Relaxed structures: AlAs/AlAs0.75Sb0.25 on AlAs(001)

Each layer is strained to the substrate's lattice, and an alloy is one quasirandom cell.

A superlattice of the two layers (Al48As42Sb6), relaxed in r2SCAN:
96
Lattice="8.0115 0 0 0 8.0115 0 0 0 34.714" pbc="T T T"
Al 8.008 3.998 0.637
Al 0.023 0.007 0.676
Al 4.012 3.902 0.73
Al 3.986 0.093 0.771
As 6.035 0.018 2.116
As 1.98 3.985 2.104
As 6.035 3.984 2.109
As 1.978 0.019 2.155
Al 2.002 5.997 3.525
Al 6.012 6.006 3.514
Al 1.978 2.014 3.564
Al 6.037 2.002 3.553
As 4.01 2.006 4.945
As 4.009 6.005 4.937
As 8.01 6.005 4.945
As 8.01 2.006 4.994
Al 4.009 4.007 6.365
Al 8.011 4.016 6.383
Al 0.001 8 6.379
Al 4.007 8.01 6.361
As 2.008 4.009 7.789
As 6.005 4.009 7.789
As 2.008 8.008 7.789
As 6.005 8.008 7.789
Al 2.005 2.004 9.205
Al 6.009 2.006 9.203
Al 2.006 6.008 9.209
Al 6.008 6.006 9.207
As 4.009 2.008 10.623
As 8.01 2.008 10.623
As 4.009 6.004 10.623
As 8.011 6.004 10.623
Al 8.004 0 12.032
Al 4.006 4.009 12.047
Al 4.015 8.009 12.028
Al 0.002 4.007 12.051
As 2.007 8.008 13.423
As 2.007 4.011 13.473
As 6.006 4.011 13.469
As 6.006 8.008 13.46
Al 2.016 1.978 14.853
Al 5.999 2.001 14.875
Al 2.004 6.036 14.871
Al 6.008 6.012 14.893
As 0.012 1.977 16.252
As 3.997 1.98 16.301
As 0.011 6.035 16.302
As 3.995 6.035 16.308
Al 0.081 3.981 17.641
Al 8.007 0.028 17.737
Al 3.919 4.006 17.681
Al 4.013 0.003 17.774
As 1.986 0.024 19.16
As 6.03 0.034 19.21
As 1.981 3.979 19.156
Sb 6.025 3.988 19.212
Al 1.92 6.008 20.528
Al 1.995 1.998 20.626
Al 6.128 6.116 20.696
Al 6.013 1.913 20.789
As 0.058 1.989 22.138
As 3.945 1.985 22.13
As 0.08 6.024 22.136
Sb 3.963 6.017 22.131
Al 0.118 0.002 23.577
Al 3.899 3.902 23.647
Al 0.1 4.004 23.559
Al 3.882 0.096 23.665
As 1.976 0.014 25.15
Sb 6.026 0.012 25.139
As 1.977 3.992 25.145
Sb 6.026 3.992 25.142
Al 1.986 1.99 26.583
Al 1.999 6.023 26.567
Al 6.019 2.002 26.798
Al 6.004 6.008 26.78
As 0.066 1.983 28.095
As 3.938 1.984 28.098
As 0.062 6.029 28.098
As 3.935 6.029 28.099
Al 0.032 0.017 29.548
Al 0.118 3.991 29.466
Al 3.876 4.007 29.487
Al 3.97 0.001 29.568
As 1.987 0.018 31.017
As 6.022 0.03 30.956
As 1.982 3.982 31.023
Sb 6.016 3.991 30.971
Al 1.911 6.01 32.396
Al 6.008 1.907 32.538
Al 1.997 1.993 32.482
Al 6.116 6.12 32.451
As 0.012 1.982 33.938
As 3.989 1.977 33.941
As 0.022 6.028 33.947
Sb 3.997 6.023 33.943
